Relaxed surfaces of TiCuGe (I4/mmm)

Miller indices refer to the conventional cell with roughly a = 3.6 Å, c = 13.1 Å. A slab's termination, or an adsorbate's site, needn't be the most stable one. Unless it was free, the lattice is the bulk crystal's, which may come from another functional.

A (112) slab with OH added as an adsorbate (Cu16Ge16HOTi16), relaxed in RPBE with the first 24 atoms held:
50
Lattice="5.2227 7.1729 0 -5.2227 7.1729 0 0 0 23.1264" pbc="T T F"
Ge 0 0.72 5.98
Ge 0 7.893 5.98
Ti -2.611 8.323 6.548
Ti 2.611 8.323 6.548
Cu -3.966 5.798 6.714
Cu -1.257 5.798 6.714
Cu 1.257 5.798 6.714
Cu 3.966 5.798 6.714
Ge -2.611 3.698 6.906
Ge 2.611 3.698 6.906
Ti 0 3.039 7.152
Ti 0 10.212 7.152
Ge -2.611 6.901 8.645
Ge 2.611 6.901 8.645
Ti 0 0.246 8.681
Ti 0 7.419 8.681
Cu -1.315 4.755 9.069
Cu 1.315 4.755 9.069
Cu -1.315 11.928 9.069
Cu 1.315 11.928 9.069
Ti -2.611 9.415 9.403
Ti 2.611 9.415 9.403
Ge 0 2.656 9.709
Ge 0 9.829 9.709
Ge -0.002 5.986 10.92
Ge 0.001 13.159 10.921
Ti -2.611 6.391 11.211
Ti 2.611 6.395 11.203
Cu -1.327 3.859 11.546
Cu 1.325 11.032 11.546
Cu 1.313 3.897 11.552
Cu -1.315 11.07 11.551
Ti -0.001 1.227 11.941
Ti 0 8.398 11.939
Ge -2.612 8.92 11.969
Ge 2.609 8.856 12.073
Ti -0.023 5.593 13.467
Ti 0.019 12.764 13.47
Ge -2.613 4.921 13.709
Ge 2.609 4.988 13.687
Cu -1.244 2.832 13.912
Cu 1.269 2.872 13.912
Cu -1.278 10.049 13.911
Cu 1.238 10.008 13.914
Ti -2.619 7.481 14.041
Ti 2.599 7.507 14.496
Ge 0.087 0.746 14.597
Ge -0.104 7.928 14.593
O 2.557 7.546 16.322
H 1.917 7.666 17.036
